Relaxed crystal structures

Lu2Au2Sn (P42/mnm), relaxed in r2SCAN:
{"group": "P4_2/mnm", "cell": {"a": 7.751, "c": 7.331}, "sites": [["Lu", "4f", 0.1544, 0.1544, 0], ["Lu", "4g", 0.3155, 0.6845, 0], ["Au", "8j", 0.3713, 0.3713, 0.2188], ["Sn", "4d", 0, 0.5, 0.25]]}

Lu2Au2Al (Immm), relaxed in r2SCAN:
{"group": "Immm", "cell": {"a": 4.174, "b": 5.967, "c": 8.532}, "sites": [["Lu", "4j", 0.5, 0, 0.2979], ["Au", "4h", 0, 0.2325, 0.5], ["Al", "2a", 0, 0, 0]]}

Lu2Pt2Al (Immm), relaxed in r2SCAN:
{"group": "Immm", "cell": {"a": 4.228, "b": 5.582, "c": 8.37}, "sites": [["Lu", "4j", 0.5, 0, 0.3014], ["Pt", "4h", 0, 0.2409, 0.5], ["Al", "2a", 0, 0, 0]]}

Lu2ThPt2 (R-3), relaxed in r2SCAN:
{"group": "R-3", "cell": {"a": 8.775, "c": 16.089}, "sites": [["Lu", "18f", 0.1036, 0.4262, 0.0749], ["Pt", "18f", 0.3129, 0.2694, 0.0976], ["Th", "3a", 0, 0, 0], ["Th", "6c", 0, 0, 0.2128]]}

Lu2ThPd2 (R-3), relaxed in r2SCAN:
{"group": "R-3", "cell": {"a": 8.811, "c": 15.942}, "sites": [["Lu", "18f", 0.1101, 0.4311, 0.0754], ["Pd", "18f", 0.3109, 0.2631, 0.0988], ["Th", "3a", 0, 0, 0], ["Th", "6c", 0, 0, 0.2167]]}

Lu2YPt2 (R-3), relaxed in r2SCAN:
{"group": "R-3", "cell": {"a": 8.603, "c": 16.281}, "sites": [["Lu", "18f", 0.0846, 0.4114, 0.0741], ["Pt", "18f", 0.3181, 0.2759, 0.0959], ["Y", "3a", 0, 0, 0], ["Y", "6c", 0, 0, 0.2016]]}

Lu2YPt2 (Pnma), relaxed in r2SCAN:
{"group": "Pnma", "cell": {"a": 11.022, "b": 3.866, "c": 11.114}, "sites": [["Lu", "4c", 0.3823, 0.25, 0.4385], ["Lu", "4c", 0.0488, 0.25, 0.3712], ["Y", "4c", 0.2198, 0.25, 0.6904], ["Pt", "4c", 0.4848, 0.25, 0.6834], ["Pt", "4c", 0.3126, 0.25, -0.0033]]}

Lu2ScAu2 (P-3m1), relaxed in r2SCAN:
{"group": "P-3m1", "cell": {"a": 4.798, "c": 5.98}, "sites": [["Sc", "1a", 0, 0, 0], ["Lu", "2d", "1/3", "2/3", 0.6678], ["Au", "2d", "1/3", "2/3", 0.1773]]}

Lu2YPd2 (P3m1), relaxed in r2SCAN:
{"group": "P3m1", "cell": {"a": 4.791, "c": 5.994}, "sites": [["Lu", "1a", 0, 0, 0], ["Lu", "1b", "1/3", "2/3", 0.3221], ["Y", "1c", "2/3", "1/3", 0.6664], ["Pd", "1a", 0, 0, 0.4909], ["Pd", "1c", "2/3", "1/3", 0.1615]]}

LaLu2Pt2 (P3m1), relaxed in r2SCAN:
{"group": "P3m1", "cell": {"a": 4.819, "c": 6.19}, "sites": [["Lu", "1a", 0, 0, 0], ["Lu", "1b", "1/3", "2/3", 0.3007], ["La", "1c", "2/3", "1/3", 0.6584], ["Pt", "1a", 0, 0, 0.4687], ["Pt", "1c", "2/3", "1/3", 0.1421]]}

LaLu2Pt2 (P3m1), relaxed in PBEsol:
{"group": "P3m1", "cell": {"a": 4.782, "c": 6.101}, "sites": [["Lu", "1a", 0, 0, 0], ["Lu", "1b", "1/3", "2/3", 0.3049], ["La", "1c", "2/3", "1/3", 0.662], ["Pt", "1a", 0, 0, 0.4716], ["Pt", "1c", "2/3", "1/3", 0.1485]]}

LaLu2Pt2 (P21/m), relaxed in PBEsol:
{"group": "P2_1/m", "cell": {"a": 5.236, "b": 4.648, "c": 10.339, "beta": 102.49}, "sites": [["La", "2e", 0.0427, 0.25, 0.2719], ["Lu", "2e", 0.2634, 0.25, 0.9807], ["Lu", "2e", 0.4009, 0.25, 0.6119], ["Pt", "2e", 0.7151, 0.25, 0.8694], ["Pt", "2e", 0.849, 0.25, 0.5224]]}

LaLu2Pt2 (Pnma), relaxed in PBEsol:
{"group": "Pnma", "cell": {"a": 20.643, "b": 4.569, "c": 5.247}, "sites": [["La", "4c", 0.8887, 0.25, 0.1422], ["Lu", "4c", 0.2392, 0.25, 0.0444], ["Lu", "4c", 0.0555, 0.25, 0.3531], ["Pt", "4c", 0.1838, 0.25, 0.549], ["Pt", "4c", 0.0116, 0.25, 0.8381]]}

Lu2YPt2 (P21/m), relaxed in r2SCAN:
{"group": "P2_1/m", "cell": {"a": 5.291, "b": 4.538, "c": 10.266, "beta": 98.92}, "sites": [["Y", "2e", 0.0867, 0.25, 0.2866], ["Lu", "2e", 0.2562, 0.25, 0.9709], ["Lu", "2e", 0.3899, 0.25, 0.6174], ["Pt", "2e", 0.73, 0.25, 0.862], ["Pt", "2e", 0.8463, 0.25, 0.5264]]}

LaLu2Pt2 (Pnma), relaxed in PBEsol:
{"group": "Pnma", "cell": {"a": 11.094, "b": 3.845, "c": 11.271}, "sites": [["Lu", "4c", 0.3828, 0.25, 0.4438], ["Lu", "4c", 0.0491, 0.25, 0.3752], ["La", "4c", 0.2227, 0.25, 0.6973], ["Pt", "4c", 0.4872, 0.25, 0.6825], ["Pt", "4c", 0.3151, 0.25, 0.9972]]}

Lu2YPt2 (P3m1), relaxed in r2SCAN:
{"group": "P3m1", "cell": {"a": 4.771, "c": 5.951}, "sites": [["Lu", "1a", 0, 0, 0], ["Lu", "1b", "1/3", "2/3", 0.3251], ["Y", "1c", "2/3", "1/3", 0.6692], ["Pt", "1a", 0, 0, 0.5], ["Pt", "1c", "2/3", "1/3", 0.1571]]}

Lu2YPt2 (C2/m), relaxed in r2SCAN:
{"group": "C2/m", "cell": {"a": 13.829, "b": 3.748, "c": 9.362, "beta": 106.36}, "sites": [["Y", "4i", 0.1319, 0, 0.9975], ["Lu", "4i", 0.4056, 0, 0.3371], ["Lu", "4i", 0.1456, 0, 0.3758], ["Pt", "4i", 0.5321, 0, 0.1611], ["Pt", "4i", 0.7545, 0, 0.2485]]}

Lu2YPt2 (P42/mnm), relaxed in r2SCAN:
{"group": "P4_2/mnm", "cell": {"a": 7.527, "c": 7.992}, "sites": [["Lu", "4f", 0.1629, 0.1629, 0], ["Y", "4g", 0.3395, 0.6605, 0], ["Pt", "8j", 0.36, 0.36, 0.2543], ["Lu", "4d", 0, 0.5, 0.25]]}

Lu2YPt2 (P4/mbm), relaxed in r2SCAN:
{"group": "P4/mbm", "cell": {"a": 7.611, "c": 3.898}, "sites": [["Lu", "4h", 0.1585, 0.6585, 0.5], ["Pt", "4g", 0.3612, 0.8612, 0], ["Y", "2a", 0, 0, 0]]}
